Relaxed structures from a DFT study of Ta on Si's site paired with one Si vacancy in TaSi2 (P6222)

They can include metastable forms and reference structures, such as a clean host or a free molecule. Learned potentials proposed many of the starting structures, and made any amorphous part.

A periodic cell (Si106Ta55), relaxed in r2SCAN:
161
Lattice="0 0 -13.1139 -7.1649 -12.41 0 -14.3298 0 0" pbc="T T T"
Si -13.076 -4.778 -12.051
Si -20.363 -11.778 -12.036
Si -15.586 -11.761 -12.026
Si -10.809 -11.752 -12.025
Ta -17.915 -10.355 -12.025
Ta -8.363 -10.352 -12.026
Ta -13.139 -10.339 -12.026
Si -15.468 -8.928 -12.03
Si -10.687 -8.929 -12.027
Si -5.914 -8.945 -12.024
Si -17.975 -7.632 -12.023
Si -13.195 -7.607 -12.023
Si -8.422 -7.629 -12.019
Ta -15.534 -6.213 -12.022
Ta -10.75 -6.219 -12.01
Ta -5.969 -6.213 -12.016
Si -8.29 -4.802 -12.008
Si -3.528 -4.796 -12.019
Si -15.592 -3.486 -12.028
Si -10.812 -3.498 -12.038
Si -6.029 -3.484 -12.015
Ta -13.135 -2.083 -12.036
Ta -8.364 -2.067 -12.017
Ta -3.593 -2.069 -12.02
Si -10.696 -0.679 -12.034
Si -1.136 -0.665 -12.029
Si -5.918 -0.648 -12.02
Si -16.726 -11.111 -9.837
Si -11.947 -11.098 -9.838
Si -7.168 -11.111 -9.84
Si -19.112 -9.6 -9.838
Si -14.336 -9.589 -9.839
Si -9.557 -9.589 -9.838
Ta -16.725 -8.283 -9.84
Ta -11.947 -8.275 -9.838
Ta -7.168 -8.283 -9.837
Si -14.335 -6.967 -9.845
Si -9.558 -6.967 -9.832
Si -4.782 -6.978 -9.838
Si -16.726 -5.453 -9.841
Si -7.167 -5.453 -9.836
Si -11.947 -5.44 -9.839
Ta -14.334 -4.143 -9.843
Ta -9.56 -4.143 -9.834
Ta -4.782 -4.139 -9.838
Si -11.947 -2.837 -9.838
Si -7.171 -2.831 -9.832
Si -2.392 -2.831 -9.845
Si -14.33 -1.321 -9.845
Si -9.563 -1.321 -9.832
Si -4.782 -1.308 -9.838
Ta -11.947 -0.015 -9.838
Ta -7.173 -0.004 -9.834
Ta -2.391 -0.004 -9.843
Si -13.084 -11.752 -7.652
Si -8.308 -11.761 -7.651
Ta -15.53 -10.352 -7.651
Ta -5.978 -10.355 -7.652
Ta -10.755 -10.339 -7.651
Si -17.979 -8.945 -7.653
Si -13.206 -8.929 -7.65
Si -15.472 -7.629 -7.658
Si -10.699 -7.607 -7.654
Si -5.918 -7.632 -7.654
Ta -13.143 -6.219 -7.667
Ta -8.36 -6.213 -7.655
Ta -3.594 -6.214 -7.661
Si -15.604 -4.802 -7.669
Si -6.035 -4.796 -7.658
Si -3.534 -3.484 -7.662
Ta -5.971 -2.069 -7.657
Ta -1.2 -2.067 -7.66
Si -3.646 -0.648 -7.657
Si -17.86 -11.778 -7.641
Si -8.425 -8.928 -7.647
Si -10.817 -4.778 -7.626
Si -13.081 -3.498 -7.639
Si -8.302 -3.486 -7.649
Ta -10.758 -2.083 -7.641
Si -13.198 -0.679 -7.643
Si -8.428 -0.665 -7.648
Si -20.377 -11.774 -5.469
Si -15.599 -11.765 -5.463
Si -10.813 -11.749 -5.466
Ta -17.923 -10.356 -5.46
Ta -13.146 -10.338 -5.465
Ta -8.371 -10.345 -5.468
Si -15.474 -8.93 -5.465
Si -10.7 -8.914 -5.465
Si -5.931 -8.942 -5.47
Si -17.986 -7.63 -5.472
Si -13.196 -7.592 -5.462
Ta -15.578 -6.217 -5.478
Ta -10.775 -6.2 -5.485
Ta -5.971 -6.218 -5.477
Si -13.205 -4.824 -5.495
Si -8.289 -4.804 -5.489
Si -3.557 -4.796 -5.477
Si -15.637 -3.481 -5.518
Si -6.027 -3.484 -5.476
Ta -13.168 -2.112 -5.468
Ta -8.355 -2.077 -5.457
Ta -3.612 -2.062 -5.482
Si -1.134 -0.665 -5.458
Si -5.921 -0.648 -5.471
Si -8.448 -7.609 -5.445
Si -10.784 -3.462 -5.378
Si -10.739 -0.706 -5.438
Ta -19.112 -12.353 -3.282
Ta -14.335 -12.402 -3.281
Ta -9.558 -12.402 -3.282
Si -16.715 -11.112 -3.279
Si -11.947 -11.081 -3.282
Si -7.178 -11.111 -3.284
Si -19.112 -9.587 -3.282
Si -14.333 -9.558 -3.28
Si -9.56 -9.558 -3.283
Ta -16.725 -8.27 -3.282
Ta -7.168 -8.27 -3.282
Ta -11.947 -8.248 -3.282
Si -4.782 -6.966 -3.282
Si -14.26 -6.873 -3.307
Si -9.633 -6.873 -3.256
Si -16.767 -5.466 -3.283
Si -7.126 -5.466 -3.28
Ta -11.947 -4.579 -3.282
Ta -14.526 -4.104 -3.307
Ta -9.368 -4.104 -3.256
Ta -4.782 -4.129 -3.282
Si -7.114 -2.798 -3.281
Si -2.45 -2.798 -3.282
Si -14.264 -1.355 -3.272
Si -9.629 -1.355 -3.291
Si -4.782 -1.292 -3.282
Si -13.11 -3.462 -1.185
Si -17.846 -11.774 -1.094
Si -8.295 -11.765 -1.1
Si -13.081 -11.748 -1.097
Ta -20.3 -10.356 -1.103
Ta -15.523 -10.345 -1.095
Ta -10.748 -10.338 -1.098
Si -17.962 -8.942 -1.093
Si -13.194 -8.914 -1.098
Si -8.419 -8.93 -1.098
Si -15.445 -7.609 -1.118
Si -10.697 -7.592 -1.101
Si -5.908 -7.63 -1.091
Ta -13.118 -6.2 -1.078
Ta -8.315 -6.217 -1.085
Ta -3.592 -6.218 -1.086
Si -15.604 -4.804 -1.075
Si -10.688 -4.824 -1.068
Si -6.006 -4.796 -1.086
Si -3.537 -3.484 -1.088
Ta -10.726 -2.112 -1.095
Ta -5.952 -2.062 -1.081
Ta -1.208 -2.077 -1.106
Si -13.155 -0.706 -1.125
Si -8.429 -0.665 -1.105
Si -3.642 -0.648 -1.093
Si -8.257 -3.48 -1.045

A periodic cell (Si106Ta55), relaxed in r2SCAN:
161
Lattice="0 0 -13.1139 -7.1649 -12.41 0 -14.3298 0 0" pbc="T T T"
Si -20.351 -11.752 -12.011
Si -15.579 -11.753 -12.02
Si -10.804 -11.748 -12.022
Ta -17.904 -10.341 -12.015
Ta -13.132 -10.334 -12.027
Ta -8.351 -10.342 -12.021
Si -15.458 -8.924 -12.012
Si -10.681 -8.915 -12.04
Si -5.901 -8.929 -12.016
Si -17.963 -7.62 -12.005
Si -13.193 -7.602 -12.034
Si -8.412 -7.618 -12.028
Ta -15.522 -6.208 -11.993
Ta -10.743 -6.2 -12.031
Ta -5.964 -6.206 -12.015
Si -13.074 -4.792 -12.008
Si -8.303 -4.793 -12.032
Si -3.522 -4.791 -12.003
Si -15.58 -3.473 -11.994
Si -10.807 -3.499 -12.045
Si -6.033 -3.481 -12.018
Ta -13.134 -2.062 -11.999
Ta -8.358 -2.068 -12.024
Ta -3.584 -2.065 -12.007
Si -10.69 -0.659 -12.011
Si -5.91 -0.65 -12.021
Si -1.129 -0.652 -12.006
Ta -11.938 -8.277 -9.854
Si -9.541 -6.96 -9.854
Ta -14.326 -12.406 -9.833
Ta -9.551 -12.408 -9.833
Si -16.712 -11.1 -9.828
Si -11.941 -11.097 -9.842
Si -7.157 -11.106 -9.829
Si -19.096 -9.584 -9.827
Si -14.323 -9.58 -9.836
Si -9.546 -9.586 -9.845
Ta -16.707 -8.27 -9.82
Ta -7.154 -8.277 -9.841
Si -14.31 -6.957 -9.814
Si -4.765 -6.961 -9.826
Si -16.703 -5.438 -9.807
Si -11.936 -5.449 -9.84
Si -7.158 -5.444 -9.842
Ta -14.32 -4.134 -9.816
Ta -9.542 -4.137 -9.848
Ta -4.774 -4.134 -9.827
Si -11.95 -2.839 -9.803
Si -7.16 -2.821 -9.837
Si -2.385 -2.825 -9.819
Si -14.323 -1.318 -9.816
Si -9.549 -1.318 -9.837
Si -4.776 -1.306 -9.832
Ta -11.935 -0.003 -9.824
Ta -10.73 -10.363 -7.661
Si -8.391 -8.952 -7.657
Si -13.179 -8.921 -7.661
Si -10.673 -7.66 -7.707
Ta -8.342 -6.22 -7.665
Si -10.802 -4.794 -7.68
Si -8.288 -3.483 -7.661
Si -8.414 -0.658 -7.651
Si -3.634 -0.664 -7.65
Si -17.841 -11.759 -7.639
Si -13.069 -11.753 -7.648
Si -8.285 -11.772 -7.647
Ta -20.286 -10.355 -7.642
Ta -15.511 -10.338 -7.643
Si -17.957 -8.934 -7.641
Si -15.447 -7.606 -7.635
Si -5.896 -7.63 -7.648
Ta -17.899 -6.207 -7.636
Ta -13.091 -6.204 -7.646
Si -15.527 -4.807 -7.609
Si -6.02 -4.794 -7.646
Si -3.506 -3.49 -7.639
Ta -15.515 -2.079 -7.634
Ta -10.733 -2.068 -7.645
Ta -5.964 -2.069 -7.648
Si -13.177 -0.688 -7.637
Si -13.06 -3.552 -7.548
Ta -10.559 -6.277 -5.587
Si -20.353 -11.78 -5.456
Si -15.581 -11.761 -5.462
Si -10.799 -11.759 -5.467
Ta -8.341 -10.361 -5.464
Ta -17.905 -10.346 -5.455
Ta -13.123 -10.325 -5.464
Si -15.448 -8.919 -5.456
Si -10.649 -8.949 -5.487
Si -5.895 -8.937 -5.457
Si -8.356 -7.66 -5.47
Si -17.953 -7.618 -5.454
Si -13.183 -7.593 -5.499
Ta -5.948 -6.208 -5.464
Si -8.271 -4.796 -5.482
Si -15.514 -3.512 -5.454
Si -10.83 -3.549 -5.506
Si -6.023 -3.479 -5.465
Ta -8.372 -2.083 -5.466
Ta -3.587 -2.067 -5.465
Si -10.691 -0.672 -5.452
Si -5.909 -0.652 -5.463
Si -1.135 -0.668 -5.45
Ta -15.537 -6.21 -5.423
Si -3.514 -4.788 -5.449
Ta -13.144 -2.082 -5.433
Ta -12.568 -5.228 -4.368
Ta -9.56 -12.395 -3.269
Si -16.717 -11.105 -3.272
Si -11.944 -11.087 -3.28
Si -7.16 -11.096 -3.269
Si -19.098 -9.584 -3.271
Si -14.323 -9.569 -3.278
Si -9.548 -9.578 -3.284
Ta -16.703 -8.258 -3.27
Ta -11.932 -8.291 -3.31
Ta -7.154 -8.281 -3.269
Si -4.778 -6.962 -3.266
Si -9.607 -6.923 -3.28
Si -7.169 -5.457 -3.284
Ta -9.554 -4.155 -3.301
Ta -4.796 -4.134 -3.27
Si -7.184 -2.837 -3.277
Si -2.449 -2.797 -3.264
Si -14.341 -1.291 -3.252
Si -9.559 -1.325 -3.281
Si -4.786 -1.304 -3.277
Ta -11.941 -0.023 -3.268
Ta -7.165 0 -3.279
Si -14.307 -6.944 -3.235
Si -16.748 -5.427 -3.247
Si -11.982 -2.885 -3.228
Ta -14.48 -4.013 -3.147
Si -10.869 -4.816 -1.185
Si -17.851 -11.756 -1.083
Si -8.3 -11.751 -1.088
Si -13.081 -11.749 -1.092
Ta -20.298 -10.34 -1.086
Ta -15.52 -10.332 -1.091
Ta -10.749 -10.335 -1.097
Si -17.967 -8.925 -1.085
Si -13.187 -8.911 -1.099
Si -8.428 -8.922 -1.094
Si -15.46 -7.604 -1.073
Si -10.722 -7.581 -1.125
Si -5.916 -7.62 -1.084
Ta -13.15 -6.17 -1.088
Ta -8.366 -6.206 -1.1
Ta -3.603 -6.205 -1.073
Si -6.045 -4.792 -1.087
Si -13.074 -3.482 -1.054
Si -8.33 -3.486 -1.097
Si -3.55 -3.473 -1.076
Ta -10.748 -2.06 -1.089
Ta -5.983 -2.066 -1.092
Ta -1.209 -2.065 -1.069
Si -13.195 -0.65 -1.073
Si -8.422 -0.651 -1.095
Si -3.653 -0.652 -1.086
Si -15.62 -4.803 -1.026

A periodic cell (Si106Ta55), relaxed in r2SCAN:
161
Lattice="0 0 -13.1139 -7.1649 -12.41 0 -14.3298 0 0" pbc="T T T"
Si -20.357 -11.755 -12.023
Si -15.581 -11.756 -12.018
Si -10.808 -11.756 -12.021
Ta -17.907 -10.341 -12.021
Ta -13.137 -10.348 -12.02
Ta -8.358 -10.345 -12.025
Si -15.467 -8.933 -12.013
Si -10.685 -8.926 -12.028
Si -5.908 -8.931 -12.023
Si -17.971 -7.619 -12.02
Si -13.199 -7.633 -11.986
Si -8.421 -7.62 -12.023
Ta -15.522 -6.206 -12.01
Ta -10.749 -6.211 -11.995
Ta -5.97 -6.208 -12.022
Si -13.064 -4.769 -11.985
Si -8.293 -4.799 -12.019
Si -3.519 -4.796 -12.02
Si -15.578 -3.482 -12.016
Si -10.819 -3.48 -12.012
Si -6.029 -3.483 -12.021
Ta -13.133 -2.062 -12.028
Ta -8.359 -2.07 -12.015
Ta -3.583 -2.07 -12.019
Si -5.914 -0.66 -12.021
Si -1.133 -0.657 -12.021
Si -10.687 -0.649 -12.013
Ta -9.546 -4.134 -9.851
Si -16.723 -11.103 -9.828
Si -11.942 -11.102 -9.837
Si -7.166 -11.103 -9.837
Si -19.105 -9.59 -9.835
Si -14.33 -9.591 -9.831
Si -9.553 -9.586 -9.842
Ta -16.722 -8.281 -9.831
Ta -11.941 -8.284 -9.839
Ta -7.159 -8.279 -9.844
Si -14.333 -6.963 -9.839
Si -9.545 -6.961 -9.836
Si -4.774 -6.966 -9.837
Si -16.721 -5.449 -9.832
Si -11.92 -5.429 -9.808
Si -7.158 -5.446 -9.838
Ta -14.33 -4.133 -9.818
Ta -4.774 -4.137 -9.837
Si -11.943 -2.823 -9.838
Si -7.17 -2.836 -9.823
Si -2.389 -2.83 -9.838
Si -14.326 -1.313 -9.84
Si -9.556 -1.319 -9.83
Si -4.78 -1.312 -9.835
Ta -11.937 -0.005 -9.829
Ta -7.165 -0.002 -9.833
Ta -2.388 -0.003 -9.838
Si -8.304 -11.752 -7.652
Si -13.079 -11.749 -7.652
Ta -10.744 -10.349 -7.655
Ta -5.976 -10.339 -7.651
Si -8.414 -8.929 -7.658
Si -15.46 -7.622 -7.65
Si -10.682 -7.622 -7.698
Si -5.911 -7.618 -7.656
Ta -13.146 -6.22 -7.681
Ta -8.347 -6.206 -7.663
Ta -3.588 -6.207 -7.651
Si -15.589 -4.798 -7.655
Si -6.043 -4.791 -7.653
Ta -15.521 -2.068 -7.656
Ta -10.763 -2.056 -7.685
Si -13.199 -0.65 -7.656
Si -8.422 -0.652 -7.652
Si -17.85 -11.777 -7.625
Ta -15.525 -10.339 -7.647
Si -17.973 -8.936 -7.647
Si -13.196 -8.929 -7.65
Si -10.8 -4.729 -7.627
Si -13.029 -3.473 -7.611
Si -8.362 -3.467 -7.628
Si -3.527 -3.481 -7.65
Ta -5.977 -2.068 -7.645
Si -3.641 -0.656 -7.649
Ta -10.702 -6.244 -5.582
Si -20.346 -11.757 -5.466
Si -15.599 -11.759 -5.464
Si -10.802 -11.748 -5.466
Ta -17.911 -10.345 -5.461
Ta -13.142 -10.339 -5.466
Ta -8.35 -10.337 -5.466
Si -15.464 -8.925 -5.463
Si -10.673 -8.908 -5.49
Si -5.907 -8.93 -5.464
Si -17.97 -7.623 -5.467
Si -13.158 -7.567 -5.461
Si -8.402 -7.603 -5.468
Ta -15.525 -6.202 -5.471
Ta -5.969 -6.205 -5.469
Si -13.059 -4.761 -5.53
Si -3.527 -4.794 -5.468
Si -8.409 -4.734 -5.483
Si -15.587 -3.481 -5.498
Si -6.039 -3.496 -5.465
Ta -3.588 -2.068 -5.467
Ta -13.181 -2.027 -5.467
Ta -8.293 -2.035 -5.464
Si -5.909 -0.652 -5.465
Si -1.129 -0.651 -5.46
Si -10.694 -0.797 -5.447
Ta -9.556 -12.401 -3.277
Si -16.723 -11.113 -3.282
Si -11.943 -11.094 -3.28
Si -7.162 -11.099 -3.277
Si -19.103 -9.584 -3.276
Si -14.34 -9.586 -3.279
Si -9.546 -9.58 -3.284
Ta -16.718 -8.275 -3.278
Ta -11.941 -8.335 -3.275
Ta -7.165 -8.274 -3.279
Si -4.778 -6.962 -3.282
Si -14.299 -6.939 -3.263
Si -9.58 -6.941 -3.299
Ta -11.933 -5.511 -3.311
Si -16.72 -5.448 -3.279
Si -7.175 -5.442 -3.302
Ta -14.376 -4.11 -3.315
Ta -4.771 -4.138 -3.279
Si -11.891 -2.825 -3.329
Si -7.158 -2.84 -3.272
Si -2.391 -2.826 -3.282
Si -9.563 -1.378 -3.296
Si -14.33 -1.309 -3.267
Si -4.774 -1.315 -3.277
Ta -11.94 -0.017 -3.276
Ta -7.167 -0.006 -3.285
Ta -9.527 -4.144 -3.212
Si -17.853 -11.756 -1.093
Si -13.081 -11.755 -1.093
Si -8.301 -11.757 -1.094
Ta -15.532 -10.342 -1.093
Ta -10.743 -10.341 -1.091
Ta -5.975 -10.336 -1.093
Si -17.973 -8.93 -1.093
Si -13.208 -8.923 -1.075
Si -8.42 -8.927 -1.093
Si -15.472 -7.622 -1.088
Si -10.719 -7.57 -1.1
Si -5.911 -7.617 -1.093
Ta -8.343 -6.206 -1.095
Ta -3.584 -6.207 -1.092
Si -15.578 -4.794 -1.086
Si -6.026 -4.798 -1.098
Si -13.05 -3.497 -1.145
Si -8.301 -3.481 -1.067
Si -3.523 -3.482 -1.088
Ta -15.522 -2.073 -1.09
Ta -10.75 -2.055 -1.068
Ta -5.966 -2.07 -1.093
Si -13.196 -0.651 -1.09
Si -8.424 -0.658 -1.098
Si -3.639 -0.657 -1.092
Ta -13.182 -6.21 -0.983
Si -10.789 -4.785 -1.039

A periodic cell (Si106Ta55), relaxed in r2SCAN:
161
Lattice="0 0 -13.1139 -7.1649 -12.41 0 -14.3298 0 0" pbc="T T T"
Si -10.692 -8.876 -12.106
Si -8.462 -7.623 -12.059
Si -15.581 -11.751 -12.014
Si -20.361 -11.749 -12.023
Si -10.804 -11.742 -12.008
Ta -13.143 -10.353 -12.01
Ta -17.904 -10.34 -12.02
Ta -8.35 -10.346 -12.026
Si -15.456 -8.932 -12.013
Si -5.914 -8.928 -12.027
Si -17.97 -7.619 -12.023
Si -13.124 -7.628 -12.013
Ta -15.509 -6.207 -12.021
Ta -10.735 -6.199 -11.964
Ta -5.973 -6.209 -12.023
Si -13.059 -4.759 -11.988
Si -8.286 -4.792 -12.008
Si -3.518 -4.795 -12.023
Si -15.582 -3.475 -12.021
Si -10.811 -3.489 -12.038
Si -6.024 -3.483 -12.022
Ta -13.132 -2.052 -12.025
Ta -8.352 -2.063 -12.011
Ta -3.584 -2.071 -12.021
Si -10.685 -0.652 -12.021
Si -5.912 -0.657 -12.02
Si -1.135 -0.652 -12.025
Si -9.575 -9.581 -9.876
Si -16.72 -11.102 -9.833
Si -11.942 -11.1 -9.836
Si -7.166 -11.096 -9.837
Si -19.108 -9.584 -9.839
Si -14.33 -9.586 -9.828
Ta -16.722 -8.277 -9.833
Ta -11.941 -8.295 -9.827
Ta -7.163 -8.277 -9.849
Si -14.321 -6.975 -9.847
Si -9.549 -6.973 -9.835
Si -4.776 -6.964 -9.836
Si -16.715 -5.453 -9.838
Si -7.161 -5.456 -9.838
Si -11.941 -5.45 -9.84
Ta -14.334 -4.127 -9.831
Ta -9.555 -4.137 -9.85
Ta -4.774 -4.138 -9.836
Si -11.935 -2.815 -9.841
Si -7.16 -2.831 -9.835
Si -2.389 -2.827 -9.838
Si -14.329 -1.309 -9.841
Si -9.559 -1.311 -9.83
Si -4.775 -1.311 -9.835
Ta -11.94 0.001 -9.837
Ta -7.167 -0.006 -9.831
Ta -2.386 -0.002 -9.834
Si -13.076 -11.75 -7.65
Si -8.302 -11.749 -7.652
Ta -10.743 -10.351 -7.659
Ta -5.974 -10.34 -7.652
Si -17.974 -8.931 -7.651
Si -8.412 -8.938 -7.663
Si -15.457 -7.622 -7.652
Si -10.677 -7.642 -7.689
Si -5.916 -7.621 -7.656
Ta -17.911 -6.207 -7.651
Ta -13.135 -6.212 -7.676
Ta -8.356 -6.209 -7.658
Si -15.587 -4.801 -7.658
Si -10.819 -4.767 -7.686
Si -6.033 -4.793 -7.654
Si -13.07 -3.477 -7.659
Si -8.301 -3.483 -7.651
Si -3.522 -3.484 -7.652
Ta -15.521 -2.07 -7.655
Ta -5.972 -2.069 -7.651
Si -13.193 -0.649 -7.654
Si -17.853 -11.752 -7.649
Ta -15.525 -10.347 -7.65
Si -13.198 -8.927 -7.644
Ta -10.752 -2.06 -7.644
Si -8.42 -0.658 -7.648
Si -3.642 -0.659 -7.65
Ta -10.701 -6.212 -5.582
Si -20.36 -11.751 -5.464
Si -15.581 -11.752 -5.461
Si -10.803 -11.751 -5.468
Ta -17.907 -10.337 -5.463
Ta -13.139 -10.335 -5.463
Ta -8.354 -10.343 -5.46
Si -15.46 -8.931 -5.462
Si -10.666 -8.929 -5.487
Si -5.913 -8.929 -5.463
Si -17.972 -7.619 -5.468
Si -13.155 -7.567 -5.456
Ta -15.54 -6.213 -5.47
Ta -5.966 -6.205 -5.471
Si -13.103 -4.79 -5.504
Si -8.302 -4.796 -5.471
Si -3.529 -4.795 -5.466
Si -15.59 -3.486 -5.488
Si -6.031 -3.482 -5.467
Ta -13.132 -2.059 -5.472
Ta -8.362 -2.07 -5.465
Ta -3.589 -2.068 -5.467
Si -5.914 -0.655 -5.464
Si -1.138 -0.656 -5.468
Si -10.684 -0.646 -5.465
Si -8.424 -7.613 -5.448
Si -10.814 -3.507 -5.447
Ta -9.554 -12.402 -3.282
Si -16.715 -11.097 -3.276
Si -11.947 -11.105 -3.285
Si -7.168 -11.094 -3.278
Si -19.11 -9.579 -3.281
Si -14.329 -9.571 -3.258
Ta -16.723 -8.271 -3.281
Ta -11.947 -8.344 -3.308
Ta -7.17 -8.271 -3.277
Si -14.305 -6.952 -3.258
Si -4.78 -6.962 -3.282
Ta -11.922 -5.581 -3.268
Si -16.725 -5.454 -3.282
Si -7.17 -5.457 -3.294
Ta -14.362 -4.117 -3.306
Ta -4.775 -4.13 -3.28
Si -11.939 -2.821 -3.275
Si -7.166 -2.828 -3.275
Si -2.39 -2.825 -3.282
Si -14.333 -1.301 -3.282
Si -9.554 -1.303 -3.278
Si -4.776 -1.311 -3.278
Ta -11.942 -0.006 -3.28
Ta -7.168 -0.003 -3.277
Si -9.567 -9.552 -3.243
Si -9.628 -6.975 -3.232
Ta -9.518 -4.116 -3.247
Si -17.852 -11.755 -1.092
Si -13.085 -11.74 -1.092
Si -8.308 -11.741 -1.1
Ta -10.754 -10.386 -1.091
Ta -15.523 -10.344 -1.089
Ta -5.985 -10.331 -1.098
Si -17.976 -8.93 -1.093
Si -13.091 -8.888 -1.058
Si -8.509 -8.876 -1.091
Si -15.461 -7.641 -1.089
Si -5.923 -7.62 -1.091
Ta -8.307 -6.175 -1.085
Ta -3.586 -6.207 -1.093
Si -15.588 -4.793 -1.093
Si -6.034 -4.794 -1.099
Si -13.06 -3.502 -1.11
Si -8.304 -3.48 -1.062
Si -3.526 -3.478 -1.092
Ta -15.522 -2.068 -1.097
Ta -10.751 -2.062 -1.087
Ta -5.966 -2.067 -1.092
Si -8.416 -0.657 -1.089
Si -13.201 -0.644 -1.093
Si -3.642 -0.646 -1.088
Ta -13.241 -6.179 -0.986
Si -10.753 -4.906 -1.042

A periodic cell (Si106Ta55), relaxed in r2SCAN:
161
Lattice="0 0 -13.1139 -7.1649 -12.41 0 -14.3298 0 0" pbc="T T T"
Si -20.363 -11.752 -12.024
Si -15.582 -11.766 -12.027
Si -10.806 -11.76 -12.025
Ta -17.909 -10.34 -12.021
Ta -13.135 -10.348 -12.015
Ta -8.364 -10.348 -12.025
Si -15.468 -8.939 -12.011
Si -10.688 -8.928 -12.024
Si -5.91 -8.93 -12.027
Si -17.974 -7.618 -12.019
Si -13.202 -7.638 -11.981
Si -8.42 -7.62 -12.023
Ta -15.526 -6.208 -12.008
Ta -10.746 -6.21 -11.992
Ta -5.975 -6.207 -12.033
Si -13.062 -4.766 -11.988
Si -8.299 -4.776 -12.048
Si -3.527 -4.797 -12.021
Si -15.586 -3.483 -12.022
Si -10.808 -3.472 -12.017
Si -6.034 -3.489 -12.017
Ta -13.134 -2.061 -12.023
Ta -8.365 -2.072 -12.005
Ta -3.591 -2.068 -12.026
Si -5.918 -0.665 -12.019
Si -1.137 -0.659 -12.024
Si -10.684 -0.648 -12.019
Ta -19.107 -12.404 -9.839
Si -16.715 -11.101 -9.835
Si -11.943 -11.104 -9.834
Si -7.165 -11.1 -9.84
Si -19.106 -9.584 -9.837
Si -14.329 -9.591 -9.828
Si -9.553 -9.588 -9.844
Ta -16.722 -8.275 -9.832
Ta -11.941 -8.284 -9.834
Ta -7.161 -8.276 -9.842
Si -14.333 -6.967 -9.834
Si -9.544 -6.962 -9.835
Si -4.781 -6.958 -9.84
Si -16.723 -5.446 -9.836
Si -11.941 -5.435 -9.835
Si -7.159 -5.449 -9.838
Ta -14.333 -4.125 -9.83
Ta -9.549 -4.131 -9.845
Ta -4.776 -4.138 -9.832
Si -11.936 -2.809 -9.838
Si -7.162 -2.837 -9.835
Si -2.394 -2.827 -9.837
Si -14.326 -1.307 -9.842
Si -9.555 -1.307 -9.828
Si -4.777 -1.311 -9.838
Ta -7.165 -0.003 -9.833
Ta -2.387 -0.003 -9.837
Si -8.3 -11.754 -7.657
Ta -10.744 -10.351 -7.656
Ta -5.972 -10.342 -7.654
Si -17.972 -8.93 -7.651
Si -8.413 -8.935 -7.66
Si -10.678 -7.64 -7.691
Si -5.912 -7.616 -7.656
Ta -17.911 -6.208 -7.652
Ta -13.134 -6.209 -7.677
Ta -8.354 -6.21 -7.657
Si -15.59 -4.798 -7.656
Si -10.813 -4.767 -7.685
Si -13.069 -3.475 -7.658
Si -8.291 -3.487 -7.655
Ta -15.519 -2.07 -7.661
Ta -5.967 -2.073 -7.66
Si -3.644 -0.659 -7.651
Si -13.19 -0.649 -7.655
Si -17.852 -11.756 -7.645
Si -13.073 -11.767 -7.639
Ta -15.523 -10.344 -7.647
Si -13.195 -8.932 -7.645
Si -15.461 -7.622 -7.649
Si -6.029 -4.77 -7.616
Si -3.53 -3.479 -7.649
Ta -10.741 -2.058 -7.643
Si -8.411 -0.663 -7.649
Ta -10.698 -6.212 -5.584
Si -20.356 -11.753 -5.465
Si -15.59 -11.757 -5.467
Si -10.815 -11.764 -5.466
Ta -17.916 -10.334 -5.463
Ta -13.146 -10.347 -5.46
Ta -8.358 -10.35 -5.469
Si -15.47 -8.926 -5.467
Si -10.676 -8.931 -5.487
Si -5.91 -8.929 -5.467
Si -17.974 -7.617 -5.464
Si -13.163 -7.57 -5.457
Si -8.408 -7.62 -5.472
Ta -15.539 -6.211 -5.469
Ta -5.972 -6.217 -5.468
Si -13.103 -4.778 -5.515
Si -3.545 -4.788 -5.476
Si -15.597 -3.48 -5.489
Si -10.812 -3.504 -5.452
Ta -13.137 -2.058 -5.475
Ta -8.38 -2.075 -5.507
Ta -3.586 -2.065 -5.467
Si -1.14 -0.656 -5.472
Si -8.283 -4.763 -5.432
Si -6.084 -3.448 -5.378
Si -10.668 -0.656 -5.446
Si -5.963 -0.708 -5.442
Ta -14.329 -12.338 -3.278
Si -16.723 -11.116 -3.281
Si -11.934 -11.117 -3.277
Si -7.165 -11.101 -3.28
Si -19.108 -9.576 -3.278
Si -14.343 -9.581 -3.276
Si -9.539 -9.584 -3.284
Ta -16.717 -8.267 -3.278
Ta -11.938 -8.347 -3.278
Ta -7.167 -8.252 -3.28
Si -14.309 -6.943 -3.255
Si -9.566 -6.941 -3.307
Si -4.785 -6.947 -3.276
Ta -11.938 -5.572 -3.28
Si -16.728 -5.439 -3.283
Si -7.16 -5.359 -3.284
Ta -14.357 -4.114 -3.313
Ta -4.739 -4.143 -3.278
Si -11.927 -2.808 -3.283
Si -2.397 -2.814 -3.279
Si -9.441 -1.381 -3.263
Si -4.896 -1.395 -3.293
Si -14.329 -1.305 -3.283
Ta -11.936 -0.006 -3.278
Ta -2.392 -0.003 -3.282
Ta -9.561 -4.137 -3.246
Si -17.846 -11.759 -1.093
Si -13.069 -11.756 -1.086
Si -8.304 -11.759 -1.098
Ta -20.298 -10.344 -1.097
Ta -15.526 -10.349 -1.096
Ta -10.734 -10.339 -1.091
Si -17.972 -8.93 -1.095
Si -13.203 -8.93 -1.069
Si -8.417 -8.927 -1.093
Si -15.474 -7.624 -1.085
Si -10.716 -7.571 -1.099
Si -5.911 -7.615 -1.097
Ta -8.341 -6.222 -1.093
Ta -3.587 -6.205 -1.092
Si -15.581 -4.796 -1.088
Si -6.05 -4.755 -1.135
Si -13.064 -3.505 -1.114
Si -3.519 -3.483 -1.086
Si -8.25 -3.447 -1.148
Ta -15.515 -2.071 -1.093
Ta -10.752 -2.051 -1.083
Si -8.365 -0.709 -1.115
Si -3.655 -0.663 -1.116
Si -13.194 -0.65 -1.091
Ta -13.181 -6.214 -0.976
Si -10.764 -4.779 -1.038
Ta -5.949 -2.074 -1.048
